Relaxed structures from a DFT study of Se on Si's site at the quadruple Shockley stacking fault (4,4) on (0001) in SiC (P63mc); 4H polytype

They can include metastable forms, forms that only their symmetry keeps from distorting, and reference structures, such as a clean host or a free molecule. Many lattices were held, and may come from another functional. Learned potentials proposed many of the starting structures, and made any amorphous part.

A periodic cell with the fault and a point defect at one site (144 C, 1 Se and 143 Si atoms), relaxed in r2SCAN:
288
Lattice="9.2277 -5.3276 0 0 10.6552 0 0 0 30.1986" pbc="T T T"
Si 4.614 -2.664 0.01
Si 7.689 -2.664 0.009
Si 0 0 0.009
Si 3.076 0 0.009
Si 6.152 0 0.011
Si 1.538 2.664 0.009
Si 4.614 2.664 0.01
Si 7.69 2.664 0.009
Si 0 5.328 0.01
Si 3.076 5.328 0.011
Si 6.151 5.328 0.009
Si 1.538 7.991 0.009
C 4.613 -2.663 1.901
C 7.689 -2.663 1.901
C 0 0 1.901
C 3.076 0 1.901
C 6.152 0 1.902
C 1.538 2.664 1.901
C 4.614 2.664 1.901
C 7.689 2.664 1.901
C 0 5.328 1.901
C 3.076 5.328 1.902
C 6.151 5.328 1.901
C 1.538 7.992 1.901
Si 6.151 -3.551 2.525
Si 1.538 -0.888 2.525
Si 4.613 -0.888 2.525
Si 7.689 -0.888 2.525
Si 0 1.776 2.525
Si 3.076 1.776 2.525
Si 6.152 1.776 2.525
Si 1.538 4.44 2.525
Si 4.614 4.44 2.525
Si 7.689 4.44 2.525
Si 0 7.104 2.525
Si 3.076 7.104 2.525
C 6.151 -3.552 4.41
C 1.538 -0.888 4.41
C 4.613 -0.888 4.411
C 7.689 -0.888 4.411
C 0 1.776 4.41
C 3.075 1.776 4.41
C 6.151 1.776 4.41
C 1.537 4.44 4.411
C 4.614 4.44 4.41
C 7.689 4.44 4.41
C 0 7.104 4.41
C 3.075 7.104 4.411
Si 7.689 -4.439 5.041
Si 3.075 -1.776 5.042
Si 6.151 -1.776 5.041
Si 1.538 0.888 5.041
Si 4.613 0.888 5.041
Si 7.689 0.888 5.041
Si 0 3.552 5.042
Si 3.076 3.552 5.041
Si 6.151 3.552 5.042
Si 1.537 6.216 5.042
Si 4.613 6.216 5.041
Si 0 8.88 5.041
C 7.689 -4.44 6.933
C 3.075 -1.776 6.933
C 6.151 -1.776 6.933
C 1.538 0.888 6.933
C 4.614 0.888 6.933
C 7.689 0.888 6.933
C 0 3.552 6.933
C 3.075 3.552 6.933
C 6.152 3.552 6.933
C 1.538 6.215 6.933
C 4.613 6.216 6.933
C 0 8.879 6.933
Si 6.151 -3.552 7.557
Si 1.538 -0.888 7.558
Si 4.613 -0.888 7.557
Si 7.689 -0.888 7.557
Si 0 1.776 7.557
Si 3.075 1.776 7.557
Si 6.152 1.776 7.557
Si 1.537 4.439 7.557
Si 4.613 4.44 7.557
Si 7.689 4.44 7.557
Si 0 7.104 7.557
Si 3.075 7.104 7.557
C 6.151 -3.552 9.443
C 1.538 -0.888 9.444
C 4.614 -0.888 9.443
C 7.69 -0.888 9.443
C 0 1.776 9.443
C 3.076 1.776 9.443
C 6.152 1.776 9.443
C 1.538 4.439 9.443
C 4.614 4.439 9.443
C 7.69 4.44 9.443
C 0 7.103 9.443
C 3.076 7.103 9.443
Si 4.613 -2.664 10.07
Si 7.689 -2.664 10.069
Si 0 0 10.07
Si 3.076 0 10.07
Si 6.152 0 10.069
Si 1.538 2.664 10.07
Si 4.614 2.664 10.069
Si 7.689 2.664 10.07
Si 0 5.327 10.069
Si 3.076 5.327 10.069
Si 6.151 5.327 10.069
Si 1.538 7.991 10.07
C 4.614 -2.664 11.956
C 7.69 -2.664 11.955
C 0 0 11.957
C 3.076 0 11.957
C 6.152 -0.001 11.954
C 1.538 2.664 11.957
C 4.614 2.663 11.956
C 7.689 2.663 11.957
C 0 5.327 11.956
C 3.076 5.327 11.954
C 6.151 5.327 11.955
C 1.538 7.991 11.957
Si 7.688 -4.439 12.58
Si 3.076 -1.776 12.582
Si 6.152 -1.776 12.582
Si 1.538 0.888 12.582
Si 4.615 0.887 12.58
Si 7.689 0.887 12.581
Si -0.001 3.552 12.582
Si 3.076 3.552 12.581
Si 6.151 3.551 12.582
Si 1.539 6.214 12.58
Si 4.613 6.215 12.582
Si -0.001 8.879 12.582
C 7.687 -4.439 14.464
C 3.076 -1.777 14.47
C 6.152 -1.775 14.467
C 1.538 0.889 14.47
C 4.616 0.887 14.466
C 7.689 0.886 14.467
C -0.001 3.552 14.468
C 3.077 3.552 14.467
C 6.151 3.551 14.468
C 9.226 3.55 14.47
C 1.539 6.213 14.466
C 4.613 6.214 14.467
Si 6.149 -3.551 15.1
Si 9.222 -3.551 15.097
Si 1.538 -0.889 15.095
Si 4.615 -0.888 15.1
Si 7.689 -0.89 15.101
Si 3.082 1.777 15.093
Si 6.153 1.776 15.1
Si 1.538 4.437 15.1
Si 4.614 4.44 15.101
Si 7.686 4.444 15.097
Si 0.001 7.096 15.093
Si 3.076 7.101 15.1
C 6.149 -3.551 16.984
C 9.221 -3.551 16.988
C 1.536 -0.887 16.995
C 4.615 -0.887 16.992
C 7.689 -0.891 16.994
C 3.088 1.778 16.984
C 6.155 1.776 16.993
C 1.539 4.436 16.993
C 4.615 4.44 16.994
C 7.685 4.444 16.988
C 0.003 7.09 16.984
C 3.075 7.101 16.992
Si 7.685 -4.438 17.639
Si 3.082 -1.78 17.616
Si 6.151 -1.78 17.622
Si 1.538 0.905 17.568
Si 4.621 0.886 17.622
Si 7.69 0.883 17.618
Si 0 3.55 17.621
Si 9.213 3.542 17.567
Si 3.079 3.553 17.618
Si 6.153 3.552 17.621
Si 1.543 6.209 17.622
Si 4.617 6.217 17.622
C 1.655 0.982 19.44
C 9.204 3.402 19.439
C 7.635 -4.409 19.487
C 3.087 -1.783 19.498
C 6.152 -1.771 19.51
C 9.222 -1.773 19.508
C 4.634 0.889 19.51
C 7.691 0.876 19.508
C 3.087 3.555 19.508
C 6.147 3.554 19.508
C 1.547 6.196 19.51
C 4.609 6.212 19.51
Si 4.624 -2.67 20.131
Si 7.688 -2.681 20.13
Si 3.112 -0.017 20.147
Si 6.158 -0.008 20.137
Si 7.645 2.637 20.136
Si 1.538 2.715 20.136
Si 4.615 2.663 20.138
Si 0.001 5.326 20.138
Si 3.086 5.326 20.137
Si 6.165 5.337 20.13
Si 1.57 7.967 20.147
Se 0.407 -0.236 20.306
C 4.612 -2.663 22.024
C 7.684 -2.657 22.024
C 3.087 0.008 22.035
C 6.153 0.002 22.026
C 9.225 0 22.026
C 1.533 2.663 22.023
C 4.612 2.665 22.026
C 7.688 2.668 22.023
C 3.075 5.325 22.026
C 6.142 5.329 22.024
C 1.536 7.977 22.035
C 9.199 -5.312 22.192
Si 6.152 -3.552 22.652
Si 9.21 -3.507 22.68
Si 1.568 -0.906 22.666
Si 4.62 -0.887 22.658
Si 7.687 -0.884 22.65
Si 3.08 1.778 22.657
Si 6.145 1.774 22.654
Si 1.536 4.446 22.654
Si 4.609 4.439 22.65
Si 7.641 4.432 22.68
Si 0 7.099 22.657
Si 3.078 7.097 22.658
C 6.153 -3.553 24.541
C 4.616 -0.89 24.544
C 7.691 -0.888 24.541
C 3.075 1.777 24.543
C 6.15 1.775 24.541
C 9.226 1.776 24.543
C 1.538 4.441 24.541
C 4.614 4.438 24.541
C 3.079 7.102 24.544
C 1.549 -0.895 24.556
C 0.003 1.782 24.556
C 7.685 4.434 24.557
Si 7.688 -4.439 25.176
Si 3.082 -1.78 25.183
Si 6.154 -1.777 25.174
Si 1.542 0.886 25.177
Si 4.613 0.886 25.173
Si 7.689 0.888 25.174
Si 6.146 3.547 25.181
Si 0.001 3.558 25.181
Si 3.075 3.552 25.174
Si 1.539 6.217 25.173
Si 4.615 6.214 25.174
Si 0.004 8.877 25.177
C 7.69 -4.44 27.067
C 3.079 -1.778 27.072
C 6.153 -1.776 27.066
C 1.538 0.888 27.068
C 4.613 0.887 27.066
C 7.689 0.888 27.066
C 0 3.554 27.07
C 3.075 3.552 27.066
C 6.149 3.55 27.07
C 1.538 6.216 27.066
C 4.615 6.214 27.066
C 0 8.879 27.068
Si 6.152 -3.552 27.691
Si 1.539 -0.889 27.692
Si 4.616 -0.889 27.692
Si 7.689 -0.887 27.692
Si 0 1.776 27.691
Si 3.076 1.776 27.691
Si 6.151 1.775 27.692
Si 1.538 4.441 27.692
Si 4.613 4.44 27.692
Si 7.689 4.439 27.691
Si 0 7.103 27.691
Si 3.077 7.102 27.692
C 6.152 -3.552 29.577
C 1.538 -0.888 29.577
C 4.614 -0.888 29.577
C 7.689 -0.887 29.577
C 0 1.776 29.577
C 3.076 1.776 29.576
C 6.152 1.776 29.577
C 1.538 4.44 29.577
C 4.613 4.44 29.577
C 7.689 4.44 29.577
C 0 7.103 29.577
C 3.076 7.103 29.577

A periodic cell with the fault and a point defect at one site (144 C, 1 Se and 143 Si atoms), relaxed in r2SCAN:
288
Lattice="9.2277 -5.3276 0 0 10.6552 0 0 0 30.1986" pbc="T T T"
Si 9.224 -5.322 -0.001
Si 7.691 -2.665 0.006
Si 1.519 2.675 0.033
Si 7.694 2.665 0.004
Si 0.002 5.327 0.006
Si 3.07 5.328 -0.001
Si 6.152 5.331 -0.002
Si 1.535 7.99 -0.003
Si 4.615 7.988 0.004
C 3.058 -0.143 1.836
C 4.728 2.751 1.837
C 9.219 -5.321 1.895
C 7.672 -2.668 1.9
C 6.16 -0.004 1.886
C 9.222 0.017 1.9
C 1.446 2.717 1.863
C 7.708 2.669 1.899
C 3.066 5.332 1.895
C 6.154 5.329 1.895
C 1.538 7.989 1.895
C 4.619 7.973 1.898
Si 4.647 -0.914 2.538
Si 7.697 -0.892 2.517
Si 0.011 1.794 2.511
Si 6.19 1.761 2.538
Si 1.528 4.421 2.512
Si 7.687 4.441 2.523
Si 4.605 4.488 2.526
Si 0.002 7.104 2.523
Si 3.073 7.105 2.523
Si 6.153 7.101 2.523
Si 1.492 9.75 2.526
Se 3.518 1.52 2.72
C 9.215 -3.548 4.41
C 1.535 -0.881 4.411
C 4.612 -0.903 4.426
C 7.686 -0.886 4.412
C 6.164 1.785 4.426
C 1.529 4.449 4.41
C 4.606 4.439 4.411
C 7.686 4.443 4.412
C 0.001 7.109 4.413
C 3.071 7.105 4.412
C 6.147 7.1 4.412
C 3.048 1.792 4.584
Si 9.225 -1.774 5.044
Si 9.22 3.552 5.047
Si 1.532 6.22 5.042
Si 4.61 6.222 5.047
Si 7.683 6.218 5.042
Si 6.153 -1.783 5.051
Si 1.486 0.882 5.07
Si 4.644 0.87 5.064
Si 7.697 0.89 5.051
Si 3.055 3.6 5.071
Si 6.154 3.555 5.051
Si 3.074 8.876 5.051
C 7.688 -4.44 6.938
C 3.073 -1.775 6.943
C 6.154 -1.778 6.943
C 7.693 0.887 6.943
C 0 3.552 6.94
C 6.149 3.553 6.943
C 9.226 3.552 6.94
C 1.537 6.217 6.938
C 4.612 6.217 6.94
C 1.532 0.884 6.953
C 4.626 0.881 6.958
C 3.076 3.558 6.954
Si 6.151 -3.553 7.566
Si 9.222 -3.55 7.571
Si 4.616 -0.892 7.573
Si 7.69 -0.889 7.567
Si 3.08 1.773 7.568
Si 6.156 1.775 7.573
Si 1.533 4.443 7.571
Si 4.616 4.443 7.572
Si 7.688 4.441 7.566
Si 0 7.104 7.566
Si 3.074 7.104 7.566
Si 1.535 9.763 7.572
C 9.225 -3.551 9.455
C 4.614 -0.892 9.457
C 7.689 -0.888 9.454
C 3.075 1.776 9.454
C 6.154 1.777 9.457
C 1.536 4.441 9.455
C 4.614 4.441 9.456
C 7.689 4.44 9.453
C 0 7.104 9.453
C 3.075 7.103 9.453
C 6.151 7.103 9.453
C 1.537 9.766 9.456
Si 9.227 -5.328 10.081
Si 7.688 -2.664 10.081
Si 3.076 -0.001 10.081
Si 6.151 0 10.081
Si 9.226 0.001 10.081
Si 1.537 2.664 10.08
Si 4.614 2.664 10.081
Si 7.69 2.665 10.082
Si 3.075 5.328 10.081
Si 6.152 5.328 10.081
Si 1.537 7.99 10.081
Si 4.613 7.989 10.082
C 7.688 -2.664 11.967
C -0.001 0 11.967
C 3.075 0 11.967
C 6.151 0 11.967
C 9.227 0 11.967
C 1.537 2.664 11.966
C 4.613 2.664 11.967
C 7.69 2.664 11.967
C 3.075 5.327 11.967
C 6.152 5.327 11.967
C 1.537 7.991 11.967
C 4.613 7.99 11.967
Si 7.689 -4.44 12.593
Si 3.075 -1.776 12.593
Si 6.151 -1.776 12.593
Si 9.226 -1.776 12.592
Si 1.537 0.888 12.592
Si 4.613 0.888 12.592
Si 7.689 0.888 12.593
Si 3.075 3.551 12.592
Si 6.151 3.552 12.593
Si 1.537 6.215 12.593
Si 4.613 6.215 12.593
Si 0 8.879 12.593
C 7.689 -4.44 14.478
C 3.075 -1.776 14.478
C 6.151 -1.776 14.478
C 1.537 0.888 14.478
C 4.613 0.888 14.477
C 7.689 0.888 14.478
C -0.001 3.551 14.478
C 3.075 3.551 14.478
C 6.151 3.551 14.478
C 1.537 6.215 14.478
C 4.613 6.215 14.478
C 0 8.879 14.478
Si 6.151 -3.552 15.109
Si 1.537 -0.888 15.109
Si 4.613 -0.888 15.109
Si 7.689 -0.888 15.109
Si -0.001 1.776 15.109
Si 3.075 1.776 15.108
Si 6.151 1.776 15.109
Si 1.537 4.439 15.109
Si 4.613 4.439 15.109
Si 7.689 4.439 15.109
Si -0.001 7.103 15.109
Si 3.075 7.103 15.109
C 6.151 -3.552 17
C 1.538 -0.888 17
C 4.613 -0.888 17
C 7.689 -0.888 17
C 0 1.776 17
C 3.075 1.776 17
C 6.151 1.776 17
C 1.537 4.439 17
C 4.613 4.439 17
C 7.689 4.439 17
C 0 7.103 17
C 3.075 7.103 17
Si 7.689 -4.44 17.624
Si 3.075 -1.776 17.624
Si 6.151 -1.776 17.624
Si 1.538 0.888 17.624
Si 4.613 0.888 17.624
Si 7.689 0.888 17.624
Si 0 3.551 17.624
Si 3.075 3.551 17.624
Si 6.151 3.551 17.624
Si 1.537 6.215 17.624
Si 4.613 6.215 17.624
Si 0 8.879 17.624
C 7.689 -4.44 19.51
C 3.075 -1.776 19.509
C 6.152 -1.776 19.509
C 1.538 0.888 19.509
C 4.613 0.888 19.509
C 7.69 0.887 19.51
C 0 3.551 19.51
C 3.076 3.551 19.509
C 6.151 3.552 19.509
C 1.538 6.215 19.51
C 4.613 6.216 19.51
C -0.001 8.879 19.509
Si 4.614 -2.664 20.136
Si 7.69 -2.664 20.136
Si 0 0 20.136
Si 3.076 0 20.136
Si 6.151 0 20.136
Si 1.538 2.663 20.136
Si 4.613 2.664 20.136
Si 7.689 2.663 20.136
Si 0 5.327 20.136
Si 3.076 5.327 20.136
Si 6.151 5.327 20.136
Si 1.537 7.991 20.136
C 4.614 -2.663 22.022
C 7.69 -2.664 22.022
C -0.001 0 22.022
C 3.075 0 22.022
C 6.152 0 22.022
C 1.538 2.664 22.022
C 4.613 2.664 22.022
C 7.689 2.664 22.022
C 0 5.327 22.022
C 3.075 5.328 22.022
C 6.151 5.328 22.022
C 1.537 7.992 22.022
Si 6.152 -3.551 22.647
Si 1.537 -0.888 22.648
Si 4.614 -0.887 22.648
Si 7.69 -0.888 22.648
Si 0 1.776 22.648
Si 3.076 1.776 22.648
Si 6.151 1.776 22.648
Si 1.538 4.44 22.648
Si 4.613 4.44 22.648
Si 7.689 4.44 22.647
Si -0.001 7.103 22.647
Si 3.075 7.104 22.647
C 6.152 -3.551 24.532
C 1.537 -0.888 24.534
C 4.614 -0.887 24.534
C 7.69 -0.888 24.533
C 0 1.776 24.534
C 3.075 1.776 24.534
C 6.151 1.776 24.534
C 1.538 4.44 24.534
C 4.613 4.441 24.534
C 7.689 4.44 24.531
C -0.001 7.103 24.532
C 3.075 7.104 24.531
Si 7.689 -4.44 25.163
Si 3.076 -1.776 25.163
Si 6.153 -1.776 25.164
Si 1.537 0.889 25.165
Si 4.613 0.889 25.166
Si 7.69 0.887 25.164
Si 0 3.552 25.165
Si 3.075 3.552 25.165
Si 6.152 3.552 25.163
Si 9.225 3.551 25.162
Si 1.538 6.217 25.163
Si 4.613 6.218 25.162
C 3.075 -1.775 27.054
C 6.153 -1.776 27.055
C 1.537 0.889 27.057
C 4.612 0.889 27.059
C 7.69 0.887 27.055
C 0.001 3.552 27.055
C 3.075 3.553 27.057
C 6.151 3.553 27.054
C 9.223 3.55 27.052
C 1.538 6.218 27.054
C 4.613 6.221 27.052
C 7.688 6.215 27.054
Si 6.152 -3.551 27.681
Si 9.225 -3.552 27.683
Si 4.616 -0.89 27.677
Si 7.692 -0.889 27.682
Si 3.072 1.778 27.686
Si 6.154 1.776 27.677
Si 1.537 4.442 27.683
Si 4.613 4.447 27.671
Si 7.688 4.441 27.68
Si -0.001 7.103 27.68
Si 3.075 7.105 27.681
Si 1.532 9.765 27.671
C 6.151 -3.55 29.566
C 9.224 -3.554 29.561
C 4.615 -0.89 29.563
C 7.692 -0.889 29.566
C 3.071 1.779 29.583
C 6.155 1.777 29.563
C 9.226 1.776 29.566
C 1.538 4.445 29.561
C 7.688 4.44 29.568
C 4.613 4.451 29.552
C 3.075 7.106 29.568
C 1.528 9.763 29.553
Si 3.065 -0.008 30.153
Si 6.156 -0.002 30.195
Si 4.616 2.678 30.154

A periodic cell with the fault and a point defect at one site (144 C, 1 Se and 143 Si atoms), relaxed in r2SCAN:
288
Lattice="9.2277 -5.3276 0 0 10.6552 0 0 0 30.1986" pbc="T T T"
Si 7.688 -2.672 0.003
Si 9.222 -0.006 0.006
Si 7.692 2.656 0.004
Si 3.076 5.328 0.004
Si 6.157 5.322 0.006
Si 1.534 7.985 0.011
Si 4.617 7.985 0.011
C 3.076 -0.439 1.733
C 7.693 -2.67 1.9
C 6.14 -0.01 1.895
C 9.202 -0.004 1.902
C 7.687 2.657 1.901
C 1.452 2.76 1.89
C 4.698 2.759 1.89
C 3.076 5.328 1.903
C 6.178 5.323 1.902
C 1.493 7.92 1.905
C 4.659 7.92 1.905
C 0.012 10.645 1.895
Si 9.206 -3.568 2.532
Si 4.618 -0.963 2.496
Si 7.682 -0.897 2.524
Si 6.174 1.759 2.532
Si 9.203 1.751 2.53
Si 7.698 4.431 2.524
Si 1.521 4.498 2.542
Si 4.631 4.498 2.542
Si 3.076 7.104 2.519
Si 6.176 7.078 2.53
Si 1.534 9.692 2.495
Se 3.075 1.823 2.557
C 6.16 -3.544 4.42
C 1.541 -0.879 4.402
C 4.611 -0.879 4.402
C 7.688 -0.881 4.415
C 0.002 1.784 4.416
C 6.15 1.784 4.416
C 9.22 1.783 4.42
C 7.692 4.446 4.415
C 1.533 4.464 4.426
C 4.618 4.464 4.426
C 3.076 7.115 4.415
C 3.076 1.843 4.55
Si 3.076 -1.765 5.043
Si 6.151 -1.767 5.046
Si 0.001 8.888 5.046
Si 7.689 -4.434 5.053
Si 9.226 -1.763 5.051
Si 1.517 0.884 5.063
Si 4.635 0.884 5.063
Si 7.691 0.894 5.053
Si 3.076 3.62 5.091
Si 6.154 3.565 5.051
Si 1.534 6.239 5.055
Si 4.618 6.238 5.055
C 7.691 -4.43 6.944
C 3.076 -1.764 6.94
C 6.152 -1.764 6.941
C 1.537 0.897 6.947
C 4.614 0.897 6.947
C 7.688 0.898 6.944
C 0.001 3.563 6.944
C 6.15 3.563 6.945
C 1.536 6.232 6.946
C 4.615 6.232 6.947
C 0 8.891 6.941
C 3.076 3.584 6.969
Si 6.153 -3.539 7.569
Si 9.226 -3.541 7.572
Si 1.538 -0.881 7.57
Si 4.613 -0.881 7.57
Si 7.689 -0.878 7.569
Si 3.076 1.794 7.568
Si 6.153 1.787 7.572
Si 9.226 1.789 7.569
Si 7.691 4.45 7.569
Si 1.533 4.46 7.581
Si 4.618 4.459 7.581
Si 3.076 7.117 7.57
C 6.154 -3.542 9.455
C 1.538 -0.88 9.455
C 4.613 -0.88 9.455
C 7.689 -0.879 9.455
C 0.001 1.785 9.456
C 3.076 1.786 9.454
C 6.151 1.785 9.456
C 9.227 1.785 9.455
C 7.691 4.448 9.455
C 1.535 4.451 9.462
C 4.618 4.451 9.462
C 3.076 7.113 9.456
Si 4.615 -2.656 10.083
Si 7.69 -2.655 10.083
Si 0.001 0.008 10.082
Si 3.076 0.009 10.082
Si 6.151 0.008 10.082
Si 9.225 0.01 10.086
Si 1.537 2.673 10.084
Si 4.614 2.673 10.084
Si 7.69 2.672 10.083
Si 3.076 5.337 10.085
Si 6.155 5.337 10.086
Si 1.538 7.999 10.083
C 4.614 -2.658 11.968
C 7.69 -2.658 11.969
C 0 0.006 11.968
C 3.075 0.006 11.967
C 6.151 0.006 11.968
C 9.226 0.007 11.97
C 1.538 2.67 11.969
C 4.614 2.67 11.969
C 7.689 2.67 11.969
C 3.076 5.334 11.97
C 6.153 5.334 11.97
C 1.538 7.997 11.968
Si 7.691 -4.434 12.596
Si 3.076 -1.77 12.594
Si 6.152 -1.77 12.595
Si 1.538 0.893 12.595
Si 4.613 0.893 12.595
Si 7.689 0.894 12.596
Si 0 3.558 12.595
Si 3.076 3.558 12.595
Si 6.152 3.557 12.595
Si 1.538 6.221 12.596
Si 4.615 6.221 12.596
Si 0 8.885 12.595
C 7.69 -4.436 14.48
C 3.076 -1.773 14.479
C 6.152 -1.772 14.48
C 1.538 0.891 14.48
C 4.613 0.891 14.479
C 7.689 0.891 14.48
C 0 3.555 14.48
C 3.076 3.555 14.48
C 6.152 3.555 14.48
C 1.538 6.219 14.48
C 4.614 6.219 14.48
C 0 8.882 14.48
Si 6.152 -3.549 15.111
Si 1.538 -0.885 15.111
Si 4.613 -0.885 15.111
Si 7.689 -0.885 15.111
Si 0 1.779 15.111
Si 3.075 1.779 15.111
Si 6.151 1.779 15.111
Si 1.538 4.443 15.111
Si 4.614 4.443 15.111
Si 7.69 4.443 15.111
Si 0 7.106 15.111
Si 3.076 7.107 15.111
C 6.152 -3.551 17.002
C 1.538 -0.887 17.002
C 4.614 -0.887 17.002
C 7.69 -0.887 17.002
C 0 1.777 17.002
C 3.076 1.777 17.002
C 6.152 1.777 17.002
C 1.538 4.441 17.002
C 4.614 4.441 17.002
C 7.69 4.441 17.002
C 0 7.105 17.002
C 3.076 7.105 17.002
Si 7.69 -4.439 17.627
Si 3.076 -1.775 17.627
Si 6.152 -1.775 17.627
Si 1.538 0.889 17.627
Si 4.614 0.889 17.627
Si 7.69 0.888 17.627
Si 0 3.552 17.627
Si 3.076 3.552 17.627
Si 6.152 3.552 17.627
Si 1.538 6.216 17.627
Si 4.614 6.217 17.627
Si 0 8.88 17.627
C 3.076 -1.776 19.512
C 6.152 -1.777 19.512
C 1.538 0.887 19.512
C 4.614 0.887 19.512
C 7.69 0.887 19.512
C 0 3.551 19.512
C 3.076 3.551 19.512
C 6.152 3.551 19.512
C 1.538 6.215 19.512
C 4.613 6.215 19.512
C 7.69 6.215 19.512
C 0 8.879 19.512
Si 4.614 -2.665 20.139
Si 7.69 -2.665 20.139
Si 0 -0.001 20.139
Si 3.076 -0.001 20.139
Si 6.152 -0.001 20.139
Si 1.538 2.663 20.139
Si 4.614 2.663 20.139
Si 7.69 2.663 20.139
Si 0.001 5.326 20.139
Si 3.076 5.327 20.139
Si 6.151 5.326 20.139
Si 1.538 7.991 20.139
C 7.69 -2.667 22.025
C 3.076 -0.002 22.025
C 6.152 -0.002 22.025
C 1.538 2.662 22.025
C 4.614 2.662 22.025
C 7.69 2.661 22.025
C 0.001 5.325 22.024
C 3.076 5.325 22.025
C 6.151 5.324 22.024
C 1.538 7.989 22.025
C 4.614 7.989 22.025
C -0.001 10.653 22.025
Si 6.152 7.099 22.65
Si 4.614 -0.89 22.651
Si 7.691 -0.891 22.65
Si 0 1.773 22.652
Si 3.076 1.774 22.652
Si 6.152 1.773 22.652
Si 1.538 4.437 22.653
Si 4.613 4.437 22.653
Si 7.689 4.437 22.65
Si 0 7.1 22.65
Si 3.076 7.101 22.651
Si 1.538 9.765 22.651
C 4.615 -0.892 24.536
C 7.692 -0.892 24.534
C 0 1.772 24.538
C 3.076 1.772 24.537
C 6.151 1.772 24.538
C 1.539 4.435 24.539
C 4.613 4.435 24.539
C 7.688 4.436 24.535
C -0.001 7.097 24.534
C 3.076 7.099 24.535
C 6.152 7.097 24.534
C 1.537 9.763 24.536
Si 6.155 -1.783 25.163
Si 1.539 0.884 25.17
Si 4.613 0.884 25.17
Si 7.689 0.882 25.168
Si 0.001 3.548 25.169
Si 3.076 3.545 25.173
Si 6.151 3.548 25.169
Si 9.224 3.544 25.163
Si 1.538 6.212 25.169
Si 4.613 6.212 25.169
Si 7.69 6.21 25.168
Si 3.076 8.874 25.166
C 6.16 -1.788 27.048
C 9.219 3.539 27.048
C 1.539 0.882 27.062
C 4.613 0.882 27.062
C 7.688 0.88 27.061
C 0.002 3.546 27.062
C 3.076 3.542 27.068
C 6.15 3.546 27.062
C 1.538 6.211 27.061
C 4.613 6.211 27.06
C 7.691 6.207 27.061
C 3.076 8.874 27.054
Si 4.626 -0.901 27.67
Si 7.689 -0.897 27.685
Si 0.001 1.769 27.685
Si 3.076 1.763 27.7
Si 6.151 1.769 27.684
Si 9.225 1.768 27.685
Si 1.539 4.437 27.685
Si 4.613 4.437 27.685
Si 7.69 4.431 27.685
Si 3.076 7.102 27.688
Si 6.154 7.096 27.685
Si 1.526 9.754 27.67
C 4.642 -0.91 29.533
C 1.51 9.745 29.533
C 7.691 -0.897 29.573
C 3.076 1.747 29.611
C 0 1.77 29.574
C 6.152 1.77 29.574
C 9.224 1.764 29.57
C 1.539 4.439 29.572
C 4.613 4.439 29.572
C 7.688 4.431 29.573
C 3.076 7.101 29.576
C 6.155 7.092 29.57
Si 3.076 -0.102 30.179
Si 6.147 -0.011 30.194
Si 1.533 2.664 30.183
Si 4.619 2.664 30.183
Si 0.005 10.644 30.194
